Relaxed structures from a DFT study of Pb on Zn's site in ZnO (P63mc)

They can include metastable forms, forms that only their symmetry keeps from distorting, and reference structures, such as a clean host or a free molecule. Many lattices were held, and may come from another functional. Learned potentials proposed many of the starting structures, and made any amorphous part.

A supercell with the defect (70 O, 1 Pb and 69 Zn atoms), relaxed in r2SCAN:
140
Lattice="0 11.2078 -5.2115 8.0885 -8.4059 -5.2115 -8.0885 -8.4059 -5.2115" pbc="T T T"
O 0.014 -9.343 -13.666
O 0.004 -3.73 -13.656
Zn -0.016 -7.494 -12.998
Zn -1.592 -4.703 -13.032
Zn 1.62 -4.645 -12.995
Zn -3.201 -1.952 -13.04
Zn -0.003 -1.865 -13.026
Zn 3.236 -1.877 -13.018
O -1.594 -10.288 -11.084
O 3.236 -7.476 -11.067
O -3.236 -7.435 -11.089
O -1.614 -4.668 -11.06
O -3.246 -1.874 -11.061
O -0.009 -1.855 -11.051
O -1.63 0.939 -11.056
O 0.004 -13.073 -11.041
O 1.616 -10.288 -11.029
O -0.012 -7.482 -11.029
O 1.618 -4.657 -11.025
O 3.235 -1.868 -11.042
O 1.62 0.929 -11.049
O 4.851 0.928 -11.05
O -4.856 0.933 -10.625
Zn -0.007 -14.939 -10.423
Zn 1.625 -12.152 -10.41
Zn -1.621 -12.141 -10.426
Zn 0.001 -9.349 -10.41
Zn -1.619 -6.531 -10.417
Zn 1.622 -6.545 -10.447
Zn -3.231 -3.747 -10.424
Zn -0.009 -3.726 -10.433
Zn 3.235 -3.73 -10.4
Zn -1.634 -0.929 -10.429
Zn 1.617 -0.936 -10.42
Zn 4.853 -0.936 -10.42
Zn 0.002 1.865 -10.436
Zn 3.235 1.877 -10.44
Zn 6.469 1.866 -10.436
Zn -4.853 -1.002 -10.326
Zn -6.526 1.903 -10.321
Zn -3.183 1.901 -10.323
O -2.995 -9.191 -8.569
O 3.235 -9.337 -8.455
O 1.624 -6.54 -8.467
O 4.847 -6.54 -8.466
O 0 -3.72 -8.462
O 6.471 -3.72 -8.462
O -1.631 -0.937 -8.455
O -0.014 1.846 -8.464
O 6.484 1.847 -8.463
O 3.235 1.868 -8.47
O 1.59 4.6 -8.463
O 4.88 4.601 -8.463
O 1.622 -12.153 -8.435
O -1.627 -12.139 -8.444
O 0.055 -9.336 -8.441
O -4.854 -6.538 -8.444
O -1.581 -6.485 -8.447
O -6.472 -3.739 -8.449
O -3.235 -3.74 -8.448
O 3.235 -3.729 -8.425
O -4.854 -0.976 -8.363
O 1.622 -0.931 -8.441
O 4.85 -0.931 -8.441
O -6.505 1.89 -8.356
O -3.201 1.89 -8.357
O -4.853 4.668 -8.443
O -1.621 4.676 -8.445
Zn 1.603 -4.679 -7.856
Zn 4.866 -4.678 -7.854
Zn -4.854 0.931 -7.857
Zn 4.85 0.951 -7.85
Pb -4.852 -10.287 -7.766
Zn -1.548 -10.269 -7.819
Zn 1.645 -10.286 -7.814
Zn 4.827 -10.284 -7.815
Zn 0.008 -7.467 -7.832
Zn 3.235 -7.471 -7.837
Zn -3.193 -7.398 -7.814
Zn -4.855 -4.662 -7.818
Zn -1.604 -4.639 -7.807
Zn -6.486 -1.884 -7.785
Zn -3.219 -1.884 -7.786
Zn -0.007 -1.86 -7.845
Zn 3.236 -1.863 -7.811
Zn 6.478 -1.86 -7.845
Zn -1.604 0.911 -7.786
Zn 1.619 0.949 -7.848
Zn -0.027 3.699 -7.822
Zn 3.234 3.732 -7.829
Zn -3.236 3.761 -7.783
Zn -1.617 6.54 -7.816
Zn 1.579 6.453 -7.827
O -0.008 -7.479 -5.852
O 3.235 -7.468 -5.858
O 6.48 -7.479 -5.852
O 1.586 -4.689 -5.881
O 4.884 -4.69 -5.88
O -0.024 -1.883 -5.873
O 1.619 0.971 -5.876
O -6.474 -7.477 -5.838
O -3.232 -7.477 -5.838
O -4.853 -4.682 -5.839
O -1.622 -4.669 -5.83
O -3.233 -1.882 -5.817
O 3.236 -1.868 -5.815
O -1.606 0.924 -5.818
O -3.237 3.748 -5.813
O -0.003 3.738 -5.849
O 3.235 3.743 -5.847
O 1.627 6.532 -5.849
O -1.61 6.55 -5.84
O 0.012 9.344 -5.844
Zn 3.235 -3.79 -5.314
Zn 1.578 -0.904 -5.302
Zn 4.892 -0.904 -5.304
Zn -4.853 -6.547 -5.208
Zn -1.61 -6.534 -5.211
Zn 1.614 -6.546 -5.227
Zn 4.856 -6.547 -5.226
Zn -3.242 -3.747 -5.199
Zn 0.003 -3.736 -5.217
Zn -4.853 -0.93 -5.223
Zn -1.618 -0.942 -5.199
Zn -3.239 1.861 -5.234
Zn 0.002 1.875 -5.206
Zn 3.236 1.874 -5.217
Zn -1.609 4.679 -5.221
Zn 1.613 4.661 -5.213
Zn 0.015 7.475 -5.217
O 3.233 -4.039 -3.37
O 1.377 -0.787 -3.355
O -3.24 -3.746 -3.223
O 0.008 -3.735 -3.233
O -1.671 -0.931 -3.229
O -0.037 1.92 -3.235
Zn -0.07 -1.868 -2.607
Zn -1.626 0.937 -2.62
Zn 1.573 1.006 -2.602
Zn -0.012 3.767 -2.595
